Relaxed structures from a DFT study of a single Rh adatom on Rh(111) with Mo in a quarter of its top layer

They can include metastable forms and reference structures, such as a clean host or a free molecule. Learned potentials proposed many of the starting structures, and made any amorphous part.

A clean slab (Mo4Rh60, net moment 6.6 μB), relaxed in r2SCAN+rVV10 with the first 32 atoms held:
64
Lattice="10.7147 0 0 5.3573 9.2792 0 0 0 22.1" pbc="T T F"
Rh 1.339 0.773 2
Rh 4.018 0.773 2
Rh 6.696 0.773 2
Rh 9.375 0.773 2
Rh 2.678 3.093 2
Rh 5.357 3.093 2
Rh 8.036 3.093 2
Rh 10.714 3.093 2
Rh 4.018 5.413 2
Rh 6.696 5.413 2
Rh 9.375 5.413 2
Rh 12.054 5.413 2
Rh 5.357 7.732 2
Rh 8.036 7.732 2
Rh 10.714 7.732 2
Rh 13.393 7.732 2
Rh 2.678 1.546 4.187
Rh 5.357 1.546 4.187
Rh 8.036 1.546 4.187
Rh 10.714 1.546 4.187
Rh 4.018 3.866 4.187
Rh 6.696 3.866 4.187
Rh 9.375 3.866 4.187
Rh 12.054 3.866 4.187
Rh 5.357 6.186 4.187
Rh 8.036 6.186 4.187
Rh 10.714 6.186 4.187
Rh 13.393 6.186 4.187
Rh 6.696 8.506 4.187
Rh 9.375 8.506 4.187
Rh 12.054 8.506 4.187
Rh 14.732 8.506 4.187
Rh 0.006 0.004 6.384
Rh 2.672 0.004 6.384
Rh 5.363 0.004 6.384
Rh 8.029 0.004 6.384
Rh 1.339 2.312 6.384
Rh 4.018 2.32 6.364
Rh 6.696 2.312 6.384
Rh 9.375 2.32 6.364
Rh 2.685 4.643 6.384
Rh 5.351 4.643 6.384
Rh 8.042 4.643 6.384
Rh 10.708 4.643 6.384
Rh 4.018 6.952 6.384
Rh 6.696 6.959 6.364
Rh 9.375 6.952 6.384
Rh 12.054 6.959 6.364
Mo 1.339 0.773 8.451
Rh 4.018 0.79 8.534
Mo 6.696 0.773 8.451
Rh 9.375 0.79 8.534
Rh 2.693 3.085 8.534
Rh 5.343 3.085 8.534
Rh 8.05 3.085 8.534
Rh 10.7 3.085 8.534
Mo 4.018 5.413 8.451
Rh 6.696 5.429 8.534
Mo 9.375 5.413 8.451
Rh 12.054 5.429 8.534
Rh 5.371 7.724 8.534
Rh 8.021 7.724 8.534
Rh 10.729 7.724 8.534
Rh 13.379 7.724 8.534

A clean slab (Mo4Rh60), relaxed in PBEsol with the first 32 atoms held:
64
Lattice="10.692 0 0 5.346 9.2596 0 0 0 22.0534" pbc="T T F"
Rh 1.336 0.772 1.996
Rh 4.009 0.772 1.996
Rh 6.682 0.772 1.996
Rh 9.355 0.772 1.996
Rh 2.673 3.087 1.996
Rh 5.346 3.087 1.996
Rh 8.019 3.087 1.996
Rh 10.692 3.087 1.996
Rh 4.009 5.401 1.996
Rh 6.682 5.401 1.996
Rh 9.355 5.401 1.996
Rh 12.028 5.401 1.996
Rh 5.346 7.716 1.996
Rh 8.019 7.716 1.996
Rh 10.692 7.716 1.996
Rh 13.365 7.716 1.996
Rh 2.673 1.543 4.178
Rh 5.346 1.543 4.178
Rh 8.019 1.543 4.178
Rh 10.692 1.543 4.178
Rh 4.009 3.858 4.178
Rh 6.682 3.858 4.178
Rh 9.355 3.858 4.178
Rh 12.028 3.858 4.178
Rh 5.346 6.173 4.178
Rh 8.019 6.173 4.178
Rh 10.692 6.173 4.178
Rh 13.365 6.173 4.178
Rh 6.682 8.488 4.178
Rh 9.355 8.488 4.178
Rh 12.028 8.488 4.178
Rh 14.701 8.488 4.178
Rh 0.007 0.004 6.365
Rh 2.666 0.004 6.365
Rh 5.353 0.004 6.365
Rh 8.012 0.004 6.365
Rh 1.336 2.307 6.365
Rh 4.009 2.315 6.353
Rh 6.682 2.307 6.365
Rh 9.355 2.315 6.353
Rh 2.68 4.634 6.365
Rh 5.339 4.634 6.365
Rh 8.026 4.634 6.365
Rh 10.685 4.634 6.365
Rh 4.009 6.937 6.365
Rh 6.682 6.945 6.353
Rh 9.355 6.937 6.365
Rh 12.028 6.945 6.353
Mo 1.336 0.772 8.441
Mo 6.682 0.772 8.441
Mo 4.009 5.401 8.441
Mo 9.355 5.401 8.441
Rh 4.009 0.787 8.51
Rh 9.355 0.787 8.51
Rh 2.686 3.079 8.51
Rh 5.332 3.079 8.51
Rh 8.032 3.079 8.51
Rh 10.678 3.079 8.51
Rh 6.682 5.417 8.51
Rh 12.028 5.417 8.51
Rh 5.359 7.708 8.51
Rh 8.005 7.708 8.51
Rh 10.705 7.708 8.51
Rh 13.351 7.708 8.51

A clean slab (Mo4Rh60), relaxed in RPBE with the first 32 atoms held:
64
Lattice="10.9002 0 0 5.4501 9.4399 0 0 0 22.4828" pbc="T T F"
Rh 1.362 0.787 2.035
Rh 4.087 0.787 2.035
Rh 6.812 0.787 2.035
Rh 9.537 0.787 2.035
Rh 2.725 3.147 2.035
Rh 5.45 3.147 2.035
Rh 8.175 3.147 2.035
Rh 10.9 3.147 2.035
Rh 4.087 5.506 2.035
Rh 6.812 5.506 2.035
Rh 9.537 5.506 2.035
Rh 12.262 5.506 2.035
Rh 5.45 7.867 2.035
Rh 8.175 7.867 2.035
Rh 10.9 7.867 2.035
Rh 13.625 7.867 2.035
Rh 2.725 1.573 4.26
Rh 5.45 1.573 4.26
Rh 8.175 1.573 4.26
Rh 10.9 1.573 4.26
Rh 4.087 3.933 4.26
Rh 6.812 3.933 4.26
Rh 9.537 3.933 4.26
Rh 12.262 3.933 4.26
Rh 5.45 6.293 4.26
Rh 8.175 6.293 4.26
Rh 10.9 6.293 4.26
Rh 13.625 6.293 4.26
Rh 6.812 8.653 4.26
Rh 9.537 8.653 4.26
Rh 12.262 8.653 4.26
Rh 14.988 8.653 4.26
Rh 0.008 0.005 6.492
Rh 2.716 0.005 6.492
Rh 5.458 0.005 6.492
Rh 8.167 0.005 6.492
Rh 1.362 2.35 6.492
Rh 4.087 2.36 6.473
Rh 6.812 2.35 6.492
Rh 9.537 2.36 6.473
Rh 2.733 4.725 6.492
Rh 5.442 4.725 6.492
Rh 8.183 4.725 6.492
Rh 10.892 4.725 6.492
Rh 4.087 7.07 6.492
Rh 6.812 7.08 6.473
Rh 9.537 7.07 6.492
Rh 12.262 7.08 6.473
Mo 1.362 0.787 8.574
Mo 6.812 0.787 8.574
Mo 4.087 5.506 8.574
Mo 9.537 5.506 8.574
Rh 4.087 0.804 8.679
Rh 9.537 0.804 8.679
Rh 2.74 3.138 8.679
Rh 5.435 3.138 8.679
Rh 8.19 3.138 8.679
Rh 10.885 3.138 8.679
Rh 6.812 5.524 8.679
Rh 12.262 5.524 8.679
Rh 5.465 7.858 8.679
Rh 8.16 7.858 8.679
Rh 10.915 7.858 8.679
Rh 13.61 7.858 8.679
